Relaxed structures from a DFT study of the bcc Mo(110) / about 10 Å of melt-quenched TiN / bcc Mo(110) junction

They can include metastable forms and reference structures, such as a clean host or a free molecule. Learned potentials proposed many of the starting structures, and made any amorphous part.

The stack (Mo120N38Ti38), relaxed in r2SCAN under constraints:
196
Lattice="8.9117 0 0 -4.4559 9.4523 0 0 0 43" pbc="T T F"
Mo 2.228 0 6.5
Mo 6.684 0 6.5
Mo 0 1.575 6.5
Mo 4.456 1.575 6.5
Mo 2.228 3.151 6.5
Mo 6.684 3.151 6.5
Mo 0 4.726 6.5
Mo 4.456 4.726 6.5
Mo -2.228 6.302 6.5
Mo 2.228 6.302 6.5
Mo 0 7.877 6.5
Mo 4.456 7.877 6.5
Mo 0 0 8.728
Mo 4.456 0 8.728
Mo 2.228 1.575 8.728
Mo 6.684 1.575 8.728
Mo 0 3.151 8.728
Mo 4.456 3.151 8.728
Mo -2.228 4.726 8.728
Mo 2.228 4.726 8.728
Mo 0 6.302 8.728
Mo 4.456 6.302 8.728
Mo -2.228 7.877 8.728
Mo 2.228 7.877 8.728
Mo 6.674 0.01 10.939
Mo -0.005 7.88 10.947
Mo 4.459 7.876 10.946
Mo -2.228 9.45 10.948
Mo -0.002 1.572 10.958
Mo 4.457 1.582 10.96
Mo 2.238 3.141 10.969
Mo 6.678 3.152 10.973
Mo 0.005 4.72 10.954
Mo 4.461 4.725 10.967
Mo -2.229 6.302 10.962
Mo 2.232 6.294 10.951
Mo 8.904 0.009 13.133
Mo 2.245 7.872 13.137
Mo 4.447 0.012 13.154
Mo 2.271 1.575 13.206
Mo 6.65 1.592 13.208
Mo 0.002 3.137 13.166
Mo 2.267 4.714 13.215
Mo 6.675 4.734 13.198
Mo 0.001 6.297 13.158
Mo 4.477 6.309 13.199
Mo -2.235 7.877 13.181
Mo 4.479 3.16 13.259
Mo 0.022 1.576 15.329
Mo -0.074 4.735 15.268
Mo 0.019 7.821 15.276
Mo 2.233 9.413 15.286
Mo 2.199 0.005 15.382
Mo 2.195 6.22 15.427
Mo 4.477 7.818 15.377
Mo 2.209 3.22 15.49
Mo 4.665 4.855 15.504
Mo 4.399 1.431 15.591
Mo 6.772 3.125 15.597
Mo -2.085 6.404 15.639
N 3.913 3.274 16.655
N 1.403 4.75 16.821
N 3.801 6.418 16.889
N 5.642 0.343 17.312
Ti 2.274 7.87 17.418
Ti 7.682 1.007 17.637
Ti 0.011 3.41 17.586
N 6.825 2.958 17.731
N -1.861 6.739 17.706
Ti 1.941 1.481 17.771
Ti 0.115 6.124 17.784
Ti -0.691 8.738 17.829
Ti -3.571 7.787 17.872
Ti 3.209 4.672 17.956
Ti 4.9 2.207 18.074
Ti 6.572 4.885 18.404
N 3.54 8.639 18.787
N 0.164 1.869 18.913
N 0.857 7.593 18.935
N -2.386 9.238 18.932
N 2.952 2.706 19.07
N -0.368 4.66 19.125
Ti 6.063 0.087 19.472
Ti 0.445 0.164 19.919
Ti 7.16 2.726 19.853
N 3.534 5.371 20.047
Ti 2.662 7.114 20.053
Ti 3.288 0.939 20.202
N 5.356 1.745 20.203
Ti 1.18 2.942 20.271
Ti 4.357 3.568 20.35
N 6.173 4.49 20.572
Ti 0.019 7.75 20.808
N -1.76 7.029 21.035
Ti -0.792 5.186 21.066
Ti 5.362 6.302 21.096
N 2.102 8.729 21.217
N 1.546 1.216 21.385
N -0.577 3.152 21.413
N 1.066 6.161 21.45
N -0.648 9.276 21.817
Ti 2.748 5.14 21.963
Ti 5.512 0.61 22.328
Ti -2.485 8.688 22.383
Ti 2.945 2.347 22.63
Ti 6.534 3.797 22.586
Ti 0.063 1.814 22.7
Ti 3.23 7.98 22.696
N 5.31 7.025 22.998
N 4.182 3.917 23.291
N -1.058 5.079 23.35
Ti 0.579 6.099 23.436
N 4.331 9.433 23.406
N 6.915 2.237 23.687
N 2.566 6.008 23.827
N 1.672 8.761 23.841
N 4.025 1.255 23.868
N 1.34 2.671 23.889
Ti 4.506 5.736 24.159
N -1.952 8.656 24.458
Ti 5.032 2.622 24.734
Ti 7.276 0.676 24.812
Ti 2.436 4.107 24.798
Ti -1.715 6.637 24.782
Ti -0.42 3.505 24.92
Ti -3.874 8.364 24.94
Ti 0.001 9.058 24.991
Ti 2.272 1.226 25.076
N 0.151 6.993 25.214
Ti 2.162 7.324 25.296
N 5.414 6.524 25.744
N 5.696 1.067 26.068
N 3.392 2.703 26.061
N -1.747 4.276 26.123
N 3.466 8.737 26.145
N 1.088 4.342 26.162
Mo -0.091 0.899 27.3
Mo 6.53 2.603 27.317
Mo 4.128 1.112 27.409
Mo 1.847 2.67 27.448
Mo 4.214 4.114 27.392
Mo -2.459 5.718 27.392
Mo -0.185 7.326 27.358
Mo 4.244 7.258 27.397
Mo 2.035 5.685 27.496
Mo -2.339 8.919 27.488
Mo 1.895 9.016 27.472
Mo -0.278 4.204 27.631
Mo 1.987 1.025 29.642
Mo 4.209 2.632 29.628
Mo -2.469 7.344 29.644
Mo 4.202 8.915 29.632
Mo 6.434 1.049 29.65
Mo -0.269 2.594 29.66
Mo 2.003 4.193 29.682
Mo 6.416 4.185 29.693
Mo -0.256 5.794 29.675
Mo 4.24 5.771 29.673
Mo 1.999 7.347 29.677
Mo -0.223 8.918 29.69
Mo -0.244 1.032 31.896
Mo 4.21 1.039 31.888
Mo 1.98 2.617 31.889
Mo 6.426 2.618 31.891
Mo -0.246 4.192 31.895
Mo 4.202 4.195 31.903
Mo -2.47 5.773 31.9
Mo 1.976 5.779 31.893
Mo -0.251 7.348 31.906
Mo 4.217 7.341 31.887
Mo -2.483 8.915 31.886
Mo 1.992 8.925 31.892
Mo 1.981 1.044 34.123
Mo 6.437 1.044 34.123
Mo -0.247 2.619 34.123
Mo 4.209 2.619 34.123
Mo 1.981 4.195 34.123
Mo 6.437 4.195 34.123
Mo -0.247 5.77 34.123
Mo 4.209 5.77 34.123
Mo -2.475 7.346 34.123
Mo 1.981 7.346 34.123
Mo -0.247 8.921 34.123
Mo 4.209 8.921 34.123
Mo -0.247 1.044 36.351
Mo 4.209 1.044 36.351
Mo 1.981 2.619 36.351
Mo 6.437 2.619 36.351
Mo -0.247 4.195 36.351
Mo 4.209 4.195 36.351
Mo -2.475 5.77 36.351
Mo 1.981 5.77 36.351
Mo -0.247 7.346 36.351
Mo 4.209 7.346 36.351
Mo -2.475 8.921 36.351
Mo 1.981 8.921 36.351

The stack (Mo120N38Ti38), relaxed in r2SCAN under constraints:
196
Lattice="8.9117 0 0 -4.4559 9.4523 0 0 0 43" pbc="T T F"
Mo 2.228 0 6.5
Mo 6.684 0 6.5
Mo 0 1.575 6.5
Mo 4.456 1.575 6.5
Mo 2.228 3.151 6.5
Mo 6.684 3.151 6.5
Mo 0 4.726 6.5
Mo 4.456 4.726 6.5
Mo -2.228 6.302 6.5
Mo 2.228 6.302 6.5
Mo 0 7.877 6.5
Mo 4.456 7.877 6.5
Mo 0 0 8.728
Mo 4.456 0 8.728
Mo 2.228 1.575 8.728
Mo 6.684 1.575 8.728
Mo 0 3.151 8.728
Mo 4.456 3.151 8.728
Mo -2.228 4.726 8.728
Mo 2.228 4.726 8.728
Mo 0 6.302 8.728
Mo 4.456 6.302 8.728
Mo -2.228 7.877 8.728
Mo 2.228 7.877 8.728
Mo 2.229 0.009 10.95
Mo 4.443 4.724 10.946
Mo -0.004 1.579 10.96
Mo 4.451 1.578 10.951
Mo 2.229 3.146 10.954
Mo 6.688 3.144 10.951
Mo 0.005 4.727 10.962
Mo -2.232 6.303 10.952
Mo 2.227 6.295 10.965
Mo 0.001 7.879 10.963
Mo 4.453 7.879 10.962
Mo 2.231 9.448 10.952
Mo 6.645 4.731 13.15
Mo 4.454 0.019 13.179
Mo 2.2 1.578 13.192
Mo 6.659 1.584 13.183
Mo 0.001 3.146 13.153
Mo 4.436 3.144 13.18
Mo 2.216 4.729 13.221
Mo -0.006 6.305 13.194
Mo 4.432 6.292 13.21
Mo -2.242 7.882 13.173
Mo 2.227 7.867 13.21
Mo 4.443 9.448 13.173
Mo 6.739 3.193 15.278
Mo 2.105 3.18 15.407
Mo -0.118 4.787 15.413
Mo -2.198 6.326 15.413
Mo -0.013 7.996 15.395
Mo -2.349 9.342 15.36
Mo 2.332 9.393 15.403
Mo -0.061 1.577 15.514
Mo 4.323 1.639 15.534
Mo 4.435 4.677 15.506
Mo 4.399 7.735 15.45
Mo 2.033 6.283 15.638
N 5.163 0.216 16.643
N -1.504 7.88 16.723
N 5.345 3.151 16.801
N 2.749 4.603 16.821
N 5.121 6.154 16.798
N 2.917 7.881 16.862
Ti 1.94 1.128 17.645
N -0.029 1.683 17.6
Ti 0.623 3.594 17.739
Ti 6.736 1.941 17.825
Ti 6.384 4.737 17.821
Ti -0.221 6.537 17.853
Ti 3.726 3.283 17.961
Ti -2.937 7.487 17.959
Ti 1.426 8.613 17.983
Ti 4.028 9.221 18.085
Ti 2.963 6.081 18.239
N 2.2 2.517 19.036
N 1.052 5.321 19.019
N -1.934 6.215 19.104
N -2.841 9.202 19.067
N 7.206 3.444 19.172
N 6.89 0.448 19.273
N 4.031 7.479 19.316
N 0.035 8.276 19.285
N 4.142 4.583 19.381
Ti -0.589 4.995 20.128
Ti 2.153 4.156 20.15
Ti -1.484 7.815 20.237
Ti 5.119 0.364 20.417
Ti 1.58 1.104 20.457
Ti -0.919 2.115 20.451
Ti 5.53 3.462 20.596
Ti 4.427 6.09 20.669
Ti 3.21 8.642 20.772
N 0.562 3.397 21.119
N -0.154 0.62 21.583
N -0.551 6.394 21.598
N -1.722 9.294 21.68
N 4.861 2.079 21.78
N 1.508 8.796 21.877
N 5.328 4.895 22.047
N 3.914 7.358 22.194
Ti 6.49 1.24 22.63
Ti 1.971 6.859 22.65
Ti -1.767 5.196 22.701
Ti -3.563 8.784 22.693
Ti 3.377 1.301 22.833
Ti 1.217 3.944 22.913
Ti -0.684 7.888 22.95
Ti 4.253 3.676 23.256
Ti 4.593 6.198 23.612
N -2.373 6.973 23.566
N 2.779 5.12 23.822
N 2.084 2.406 23.892
N -0.53 4.059 23.916
N 0.713 7.003 24.244
N 4.012 0.16 24.277
N 0.738 0.034 24.499
N 7.097 1.6 24.451
Ti 0.098 2.166 24.779
Ti 6.683 3.607 25.237
Ti 5.222 1.505 25.257
N 4.673 3.521 25.311
Ti -0.312 5.574 25.265
Ti 2.357 0.826 25.413
Ti 2.383 6.422 25.417
Ti -2.841 7.673 25.362
Ti 3.386 9.147 25.434
Ti 2.654 3.642 25.543
N 4.215 7.098 25.453
Ti 0.201 8.341 25.674
N 1.212 2.185 26.435
N 1.178 5.103 26.423
N -1.217 6.931 26.427
N 6.111 0.215 26.477
Mo 4.776 3.657 27.483
Mo 0.143 3.612 27.55
Mo -2.083 5.298 27.638
Mo 4.54 6.879 27.582
Mo 0.324 0.625 27.684
Mo 6.904 2.003 27.652
Mo 0.332 6.648 27.84
Mo -1.952 8.382 27.802
Mo 4.632 0.477 27.923
Mo 2.618 2.08 27.938
Mo 2.593 5.188 27.938
Mo 2.437 8.363 27.871
Mo 6.954 3.618 29.894
Mo 6.977 0.48 30.005
Mo 0.266 2.04 29.959
Mo 4.782 2.074 30.016
Mo 2.506 3.618 30.014
Mo 0.248 5.18 29.999
Mo 4.763 5.209 29.988
Mo -1.977 6.759 29.969
Mo 0.257 8.341 30.049
Mo 4.72 8.341 29.966
Mo 2.474 0.473 30.055
Mo 2.508 6.755 30.057
Mo 0.266 0.471 32.23
Mo 4.739 0.477 32.237
Mo 2.506 2.044 32.235
Mo 6.973 2.055 32.223
Mo 0.265 3.617 32.216
Mo 4.742 3.628 32.213
Mo -1.955 5.194 32.218
Mo 2.507 5.203 32.24
Mo 0.259 6.764 32.238
Mo 4.74 6.771 32.222
Mo -1.963 8.339 32.231
Mo 2.508 8.357 32.237
Mo 2.504 0.47 34.457
Mo 6.96 0.47 34.457
Mo 0.277 2.045 34.457
Mo 4.732 2.045 34.457
Mo 2.505 3.621 34.457
Mo 6.96 3.621 34.457
Mo 0.277 5.196 34.457
Mo 4.732 5.196 34.457
Mo -1.951 6.772 34.457
Mo 2.505 6.772 34.457
Mo 0.277 8.347 34.457
Mo 4.732 8.347 34.457
Mo 0.277 0.47 36.685
Mo 4.732 0.47 36.685
Mo 2.504 2.045 36.685
Mo 6.96 2.045 36.685
Mo 0.277 3.621 36.685
Mo 4.732 3.621 36.685
Mo -1.951 5.196 36.685
Mo 2.505 5.196 36.685
Mo 0.277 6.772 36.685
Mo 4.732 6.772 36.685
Mo -1.951 8.347 36.685
Mo 2.504 8.347 36.685

The stack (Mo120N38Ti38), relaxed in r2SCAN under constraints:
196
Lattice="8.9117 0 0 -4.4559 9.4523 0 0 0 43" pbc="T T F"
Mo 2.228 0 6.5
Mo 6.684 0 6.5
Mo 0 1.575 6.5
Mo 4.456 1.575 6.5
Mo 2.228 3.151 6.5
Mo 6.684 3.151 6.5
Mo 0 4.726 6.5
Mo 4.456 4.726 6.5
Mo -2.228 6.302 6.5
Mo 2.228 6.302 6.5
Mo 0 7.877 6.5
Mo 4.456 7.877 6.5
Mo 0 0 8.728
Mo 4.456 0 8.728
Mo 2.228 1.575 8.728
Mo 6.684 1.575 8.728
Mo 0 3.151 8.728
Mo 4.456 3.151 8.728
Mo -2.228 4.726 8.728
Mo 2.228 4.726 8.728
Mo 0 6.302 8.728
Mo 4.456 6.302 8.728
Mo -2.228 7.877 8.728
Mo 2.228 7.877 8.728
Mo -0.003 7.879 10.949
Mo 4.453 7.878 10.948
Mo 2.24 0.003 10.952
Mo 0.003 1.582 10.955
Mo 4.461 1.575 10.975
Mo 2.231 3.143 10.964
Mo 6.684 3.151 10.962
Mo 0.012 4.723 10.954
Mo 4.451 4.718 10.953
Mo -2.226 6.309 10.951
Mo 2.221 6.297 10.965
Mo 2.219 9.451 10.954
Mo 0.021 0.016 13.133
Mo 4.447 6.275 13.145
Mo 2.249 1.582 13.219
Mo 6.705 1.576 13.19
Mo 0.037 3.145 13.209
Mo 4.433 3.142 13.211
Mo -2.201 4.726 13.164
Mo 2.232 4.711 13.2
Mo 0.001 6.321 13.218
Mo -2.212 7.887 13.164
Mo 2.183 7.876 13.16
Mo 0.008 9.45 13.221
Mo 4.32 7.942 15.249
Mo 6.612 3.215 15.281
Mo 6.736 0.077 15.357
Mo 0.035 4.645 15.418
Mo 4.467 4.716 15.401
Mo 2.341 6.278 15.419
Mo -2.381 6.359 15.392
Mo -2.206 9.337 15.36
Mo 0.062 1.674 15.521
Mo 4.563 1.447 15.563
Mo 2.362 3.142 15.562
Mo 0.112 7.667 15.584
N -0.827 6.186 16.616
N -3.075 7.971 16.645
N -0.734 3.096 16.765
N 1.371 6.728 17.174
Ti 2.714 1.134 17.562
Ti 6.602 1.907 17.683
Ti -1.551 4.679 17.741
Ti 4.798 6.514 17.653
Ti -4.3 9.428 17.66
N 4.666 1.349 17.819
N 2.355 3.046 17.775
Ti 2.247 8.209 17.784
Ti 2.179 4.981 17.89
Ti -0.106 6.797 18.552
Ti 0.519 2.702 18.657
Ti 4.169 3.113 18.843
N 0.292 4.845 18.828
N -2.225 6.368 18.809
N 3.959 5.119 18.902
N 3.994 7.929 18.936
N 1.58 0.535 18.993
N 7.953 1.294 19.036
N 6.201 3.402 19.022
N 1.232 8.192 19.466
Ti 4.519 0.407 19.71
Ti -2.91 8.028 19.671
Ti 5.813 5.087 19.983
Ti 3.04 9.227 20.272
Ti 3.481 6.469 20.4
N 3.661 2.175 20.506
Ti 7.214 2.54 20.502
N 0.577 2.797 20.749
N -1.159 8.604 20.718
Ti 0.363 4.787 20.821
Ti 2.014 1.023 20.855
N 6.075 0.913 21.146
N 2.222 5.131 21.134
N 5.295 6.694 21.206
N -1.793 4.663 21.515
Ti 0.72 8.018 21.517
Ti -1.627 6.878 21.714
N 2.741 7.796 21.83
N 0.003 0.357 21.879
Ti 3.032 3.561 21.978
Ti 4.55 1.361 22.413
Ti 0.501 2.097 22.596
N 0.203 6.31 22.553
Ti 4.701 7.975 22.622
Ti 5.271 5.021 22.79
Ti 6.96 0.165 22.928
N 2.48 1.536 22.906
Ti 2.21 6.081 22.946
N 4.776 3.178 23.096
Ti -0.91 4.765 23.333
N 0.4 9.058 23.32
N -2.075 7.598 23.453
N 2.358 4.239 23.833
N 4.111 6.484 23.913
N -0.432 3.001 24.117
Ti -1.969 9.39 24.241
N 6.439 4.907 24.389
Ti 6.396 2.839 24.526
Ti 0.055 7.35 24.486
Ti 3.383 2.68 24.707
N 7.074 0.725 24.989
Ti -3.074 6.783 25.005
N -3.79 8.8 25.01
Ti 5.129 0.457 25.182
Ti 0.065 1.265 25.176
Ti 0.92 4.001 25.222
Ti 3.171 8.159 25.156
Ti 3.289 5.369 25.301
N 1.6 6.456 25.431
N -0.895 8.604 25.904
N 1.826 2.368 26.005
N 4.358 3.882 26.078
Mo 2.818 0.814 27.08
Mo 7.212 0.771 27.245
Mo 5.102 2.39 27.281
Mo -1.576 4.023 27.321
Mo 0.614 5.568 27.325
Mo -1.661 7.182 27.341
Mo -3.917 8.638 27.296
Mo 5.105 5.406 27.409
Mo 2.853 7.003 27.448
Mo 0.643 8.603 27.429
Mo 2.735 3.785 27.46
Mo 0.453 2.381 27.563
Mo 5.005 0.747 29.521
Mo 0.582 0.743 29.571
Mo 2.816 2.308 29.594
Mo 7.209 2.346 29.569
Mo 0.571 3.933 29.629
Mo 5.024 3.903 29.584
Mo -1.637 5.476 29.573
Mo 2.803 5.493 29.609
Mo 0.57 7.055 29.573
Mo 5.051 7.071 29.584
Mo -1.661 8.627 29.559
Mo 2.823 8.656 29.58
Mo 2.802 0.755 31.809
Mo 7.249 0.762 31.788
Mo 0.566 2.33 31.81
Mo 5.03 2.333 31.818
Mo -1.658 3.913 31.81
Mo 2.803 3.909 31.816
Mo 0.57 5.494 31.826
Mo 5.035 5.486 31.809
Mo -1.655 7.064 31.807
Mo 2.8 7.069 31.812
Mo -3.885 8.633 31.811
Mo 0.571 8.641 31.799
Mo 0.572 0.759 34.04
Mo 5.028 0.759 34.04
Mo 2.8 2.335 34.04
Mo 7.256 2.335 34.04
Mo 0.572 3.91 34.04
Mo 5.028 3.91 34.04
Mo -1.656 5.486 34.04
Mo 2.8 5.486 34.04
Mo 0.572 7.061 34.04
Mo 5.028 7.061 34.04
Mo -1.656 8.636 34.04
Mo 2.8 8.636 34.04
Mo 2.8 0.759 36.268
Mo 7.256 0.759 36.268
Mo 0.572 2.335 36.268
Mo 5.028 2.335 36.268
Mo -1.656 3.91 36.268
Mo 2.8 3.91 36.268
Mo 0.572 5.486 36.268
Mo 5.028 5.486 36.268
Mo -1.656 7.061 36.268
Mo 2.8 7.061 36.268
Mo -3.884 8.636 36.268
Mo 0.572 8.636 36.268

One of the parted halves (Mo60N27Ti28), relaxed in r2SCAN with the first 24 atoms held:
115
Lattice="8.9117 0 0 -4.4559 9.4523 0 0 0 43" pbc="T T F"
Mo 2.228 0 6.5
Mo 6.684 0 6.5
Mo 0 1.575 6.5
Mo 4.456 1.575 6.5
Mo 2.228 3.151 6.5
Mo 6.684 3.151 6.5
Mo 0 4.726 6.5
Mo 4.456 4.726 6.5
Mo -2.228 6.302 6.5
Mo 2.228 6.302 6.5
Mo 0 7.877 6.5
Mo 4.456 7.877 6.5
Mo 0 0 8.728
Mo 4.456 0 8.728
Mo 2.228 1.575 8.728
Mo 6.684 1.575 8.728
Mo 0 3.151 8.728
Mo 4.456 3.151 8.728
Mo -2.228 4.726 8.728
Mo 2.228 4.726 8.728
Mo 0 6.302 8.728
Mo 4.456 6.302 8.728
Mo -2.228 7.877 8.728
Mo 2.228 7.877 8.728
Mo 4.444 4.725 10.946
Mo 2.229 0.01 10.953
Mo -0.005 1.58 10.961
Mo 4.453 1.579 10.953
Mo 2.229 3.144 10.955
Mo 6.689 3.145 10.952
Mo 0.006 4.727 10.96
Mo -2.23 6.306 10.954
Mo 2.226 6.296 10.962
Mo -0.001 7.883 10.966
Mo 4.455 7.882 10.963
Mo 2.23 9.449 10.953
Mo 6.649 4.731 13.147
Mo 4.45 0.019 13.19
Mo 8.901 -0.001 13.18
Mo 2.201 1.572 13.198
Mo 6.663 1.581 13.187
Mo 0.003 3.143 13.152
Mo 4.436 3.14 13.176
Mo 2.213 4.728 13.219
Mo -0.005 6.305 13.195
Mo 4.431 6.289 13.199
Mo -2.238 7.884 13.187
Mo 2.221 7.865 13.207
Mo 6.748 3.2 15.269
Mo 2.106 3.177 15.4
Mo -0.125 4.794 15.409
Mo -2.197 6.323 15.409
Mo 4.388 7.745 15.415
Mo -0.013 7.996 15.405
Mo -2.358 9.355 15.41
Mo 2.331 9.401 15.408
Mo -0.055 1.595 15.544
Mo 4.32 1.63 15.543
Mo 4.431 4.673 15.474
Mo 2.025 6.283 15.628
N 5.178 0.23 16.674
N -1.493 7.857 16.722
N 5.371 3.158 16.769
N 2.742 4.607 16.803
N 5.101 6.146 16.752
N 2.908 7.871 16.841
N -0.019 1.754 17.644
Ti 0.703 3.66 17.742
Ti 1.933 1.176 17.76
Ti 6.722 1.931 17.827
Ti 3.758 3.285 17.919
Ti -2.99 7.476 17.891
Ti 6.232 4.707 17.996
Ti -0.269 6.531 17.959
Ti 1.445 8.613 18.005
Ti 4.068 9.236 17.999
Ti 3.071 6.083 18.215
N 2.29 2.589 19.03
N 1.09 5.399 19.043
N -2.856 9.271 19.054
N 6.965 0.395 19.244
N 4.367 4.615 19.242
N -2.012 6.267 19.198
N 4.139 7.474 19.203
N 7.15 3.405 19.257
N 0.074 8.225 19.275
Ti 2.315 4.245 20.101
Ti -0.58 4.829 20.139
Ti -1.651 8.085 20.058
Ti 7.981 1.936 20.398
Ti 4.979 6.133 20.433
Ti 5.131 0.218 20.526
Ti 5.54 3.31 20.608
Ti 3.373 8.573 20.713
Ti 1.753 1.46 20.855
N 0.59 3.249 20.854
N 0.001 0.516 21.586
N -1.362 9.33 21.592
N 1.633 8.583 21.91
N 4.118 7.254 22.048
N 5.032 1.947 22.137
N 5.388 4.715 22.129
Ti 2.129 6.473 22.193
N 0.201 5.797 22.308
Ti -3.209 8.461 22.358
Ti 3.691 3.672 22.529
Ti 6.691 1.042 22.555
Ti 1.032 3.912 22.614
Ti -1.678 5.215 22.641
Ti -0.485 7.687 22.665
N 2.247 2.276 22.879
Ti 3.612 1.016 23.038
Ti 4.716 6.067 23.342
N 2.87 5.201 23.415
N -2.268 6.953 23.369

One of the parted halves (Mo60N27Ti28, net moment 2.8 μB), relaxed in r2SCAN with the first 24 atoms held:
115
Lattice="8.9117 0 0 -4.4559 9.4523 0 0 0 43" pbc="T T F"
Mo 2.228 0 6.5
Mo 6.684 0 6.5
Mo 0 1.575 6.5
Mo 4.456 1.575 6.5
Mo 2.228 3.151 6.5
Mo 6.684 3.151 6.5
Mo 0 4.726 6.5
Mo 4.456 4.726 6.5
Mo -2.228 6.302 6.5
Mo 2.228 6.302 6.5
Mo 0 7.877 6.5
Mo 4.456 7.877 6.5
Mo 0 0 8.728
Mo 4.456 0 8.728
Mo 2.228 1.575 8.728
Mo 6.684 1.575 8.728
Mo 0 3.151 8.728
Mo 4.456 3.151 8.728
Mo -2.228 4.726 8.728
Mo 2.228 4.726 8.728
Mo 0 6.302 8.728
Mo 4.456 6.302 8.728
Mo -2.228 7.877 8.728
Mo 2.228 7.877 8.728
Mo 4.443 4.725 10.946
Mo 2.228 0.009 10.953
Mo -0.005 1.579 10.961
Mo 4.453 1.579 10.953
Mo 2.229 3.144 10.955
Mo 6.689 3.145 10.951
Mo 0.006 4.727 10.96
Mo -2.23 6.305 10.954
Mo 2.226 6.296 10.962
Mo -0.002 7.882 10.966
Mo 4.455 7.882 10.963
Mo 2.23 9.448 10.953
Mo 6.649 4.731 13.146
Mo 4.45 0.019 13.189
Mo 8.901 0 13.181
Mo 2.2 1.572 13.198
Mo 6.663 1.581 13.187
Mo 0.004 3.142 13.153
Mo 4.436 3.141 13.176
Mo 2.213 4.728 13.219
Mo -0.005 6.305 13.195
Mo 4.432 6.29 13.2
Mo -2.239 7.884 13.187
Mo 2.222 7.865 13.206
Mo 6.75 3.199 15.267
Mo 2.105 3.175 15.401
Mo -0.124 4.792 15.411
Mo -2.196 6.324 15.411
Mo 4.39 7.744 15.418
Mo -0.012 7.995 15.403
Mo -2.357 9.353 15.409
Mo 2.33 9.4 15.406
Mo -0.057 1.593 15.549
Mo 4.319 1.631 15.539
Mo 4.432 4.675 15.474
Mo 2.026 6.28 15.625
N 5.177 0.233 16.672
N -1.489 7.858 16.725
N 5.37 3.16 16.763
N 2.744 4.605 16.802
N 5.102 6.15 16.755
N 2.905 7.867 16.841
N -0.02 1.743 17.661
Ti 0.7 3.652 17.741
Ti 1.935 1.164 17.755
Ti 6.705 1.925 17.815
Ti 3.763 3.284 17.917
Ti -2.981 7.48 17.899
Ti 6.242 4.707 17.986
Ti -0.264 6.524 17.957
Ti 1.436 8.609 18.001
Ti 4.057 9.226 17.997
Ti 3.077 6.083 18.209
N 2.305 2.575 19.028
N 1.091 5.388 19.039
N -2.822 9.276 19.076
N 6.956 0.381 19.244
N 7.16 3.403 19.238
N 4.371 4.609 19.239
N -2.006 6.259 19.2
N 4.155 7.475 19.199
N 0.084 8.211 19.287
Ti 2.319 4.238 20.096
Ti -0.577 4.824 20.14
Ti -1.633 8.064 20.07
Ti -0.904 1.93 20.34
Ti 4.976 6.123 20.434
Ti 5.165 0.216 20.531
Ti 5.562 3.308 20.617
Ti 3.366 8.551 20.706
Ti 1.758 1.426 20.807
N 0.603 3.226 20.838
N -0.003 0.499 21.554
N -1.39 9.311 21.611
N 1.62 8.531 21.896
N 4.11 7.244 22.05
N 5 1.967 22.116
N 5.375 4.713 22.133
Ti 2.124 6.448 22.179
N 0.187 5.769 22.288
Ti -3.226 8.45 22.359
Ti 6.689 1.05 22.531
Ti 3.678 3.667 22.524
Ti 1.018 3.886 22.598
Ti -1.69 5.198 22.646
Ti -0.476 7.666 22.663
N 2.249 2.269 22.889
Ti 3.615 1.014 23.027
Ti 4.706 6.059 23.345
N 2.859 5.195 23.415
N -2.288 6.936 23.376

One of the parted halves (Mo60N11Ti10), relaxed in r2SCAN with the first 24 atoms held:
81
Lattice="8.9117 0 0 -4.4559 9.4523 0 0 0 43" pbc="T T F"
Mo 2.504 0.47 34.457
Mo 6.96 0.47 34.457
Mo 0.277 2.045 34.457
Mo 4.732 2.045 34.457
Mo 2.505 3.621 34.457
Mo 6.96 3.621 34.457
Mo 0.277 5.196 34.457
Mo 4.732 5.196 34.457
Mo -1.951 6.772 34.457
Mo 2.505 6.772 34.457
Mo 0.277 8.347 34.457
Mo 4.732 8.347 34.457
Mo 0.277 0.47 36.685
Mo 4.732 0.47 36.685
Mo 2.504 2.045 36.685
Mo 6.96 2.045 36.685
Mo 0.277 3.621 36.685
Mo 4.732 3.621 36.685
Mo -1.951 5.196 36.685
Mo 2.505 5.196 36.685
Mo 0.277 6.772 36.685
Mo 4.732 6.772 36.685
Mo -1.951 8.347 36.685
Mo 2.504 8.347 36.685
N -0.701 3.994 24.232
N 0.994 6.927 24.411
N 3.89 0.311 24.482
N 0.637 0.271 24.616
Ti -0.106 2.268 24.924
Ti -0.141 5.539 25.15
Ti -3.044 7.922 25.16
N 6.978 1.871 25.254
Ti 2.336 0.844 25.436
Ti 4.997 1.575 25.438
N 4.62 3.547 25.442
Ti 6.585 3.777 25.355
Ti 2.458 6.454 25.513
N 4.197 7.263 25.527
Ti 0.145 8.289 25.488
Ti 3.341 9.251 25.522
Ti 2.745 3.633 25.774
N -1.297 6.884 26.172
N 5.961 0.025 26.429
N 1.216 2.269 26.395
N 1.229 5.125 26.452
Mo 6.958 1.994 27.577
Mo 0.19 3.641 27.621
Mo 4.595 6.905 27.601
Mo 0.307 0.647 27.736
Mo 4.825 3.693 27.651
Mo -2.04 5.277 27.666
Mo -1.972 8.314 27.666
Mo 0.277 6.641 27.789
Mo 4.614 0.423 27.919
Mo 2.621 2.061 27.942
Mo 2.408 8.312 27.862
Mo 2.612 5.195 27.997
Mo 6.977 3.609 29.917
Mo 4.73 8.344 29.944
Mo 2.482 0.463 30.044
Mo 6.964 0.483 29.993
Mo 0.261 2.04 29.965
Mo 4.788 2.07 30.009
Mo 2.495 3.609 30.035
Mo 0.25 5.194 30.005
Mo 4.775 5.214 30.009
Mo -1.979 6.767 29.955
Mo 0.244 8.34 30.027
Mo 2.504 6.763 30.059
Mo 0.267 0.47 32.229
Mo 4.741 0.475 32.233
Mo 2.509 2.042 32.234
Mo 6.974 2.052 32.226
Mo 0.267 3.618 32.227
Mo 4.744 3.625 32.212
Mo -1.95 5.196 32.22
Mo 2.51 5.202 32.243
Mo 0.26 6.766 32.235
Mo 4.739 6.775 32.221
Mo -1.964 8.342 32.222
Mo 2.507 8.356 32.231
